Y5O (R-3m)

Y5O was built from Y5N (R-3m; itself a constructed crystal) by replacing N by O.

How was it computed?
Structure relaxed by r2SCAN in a DFT program. Relaxed separately: PBEsol and the machine-learned potential SevenNet-l3i5.

Computing times, on virtual CPUs of a shared AMD EPYC server
Method | k-points | One run
r2SCAN | 13×13×13 | 2.5 min on 1 CPU
PBEsol | 13×13×13 | 92 s on 1 CPU
r2SCAN+D3(BJ)-ATM | 13×13×13 | 2.2 min on 1 CPU
SevenNet-l3i5 | n/a | under 1 s on 1 CPU
One run is the wall time to compute the 6-atom cell from scratch, at fixed geometry with those k-points, plus any analysis of its bands, orbitals and charges, which differs between methods.

The density of states is a broadened average over interpolated bands, and can be 20% or more from the value at the Fermi level itself.

Where are the atoms?
The crystal is trigonal (R-3m). Its primitive cell in JSON:
{"lattice_angstrom": [[-3.0804, -1.7785, 0.0], [3.0804, -1.7785, 0.0], [1.0268, 1.7785, 14.6367]], "species": ["O", "Y", "Y", "Y", "Y", "Y"], "fractional": [[0.0, 0.5, 0.5], [0.0, 0.0, 0.0], [0.3928, 0.1964, 0.5892], [0.6072, 0.8036, 0.4108], [0.8, 0.4, 0.2], [0.2, 0.6, 0.8]]}

What does the calculation predict?
Property | Method and value
Formation energy (eV/atom) | r2SCAN gives −0.972, PBEsol gives −0.954, SevenNet-l3i5 gives −0.728
Volume per atom (Å³) | r2SCAN gives 26.73, PBEsol gives 25.35, SevenNet-l3i5 gives 27.13
Bulk modulus (GPa) | r2SCAN gives 53, PBEsol gives 56, SevenNet-l3i5 gives 46
Density of states at E_F (states/eV per atom) | r2SCAN gives 0.89, PBEsol gives 0.89
Shear modulus (GPa) | r2SCAN gives 25, PBEsol gives 30, SevenNet-l3i5 gives 14
Debye temperature from elasticity (K) | r2SCAN gives 255, PBEsol gives 277, SevenNet-l3i5 gives 196

It has no band gap in r2SCAN, and the states at the Fermi level are mainly Y d.

What is known of its stability?
At 0 K, PBEsol finds no imaginary vibration at the zone centre, though SevenNet-l3i5 finds it unstable, with imaginary vibration at the zone centre (down to 250i cm⁻¹).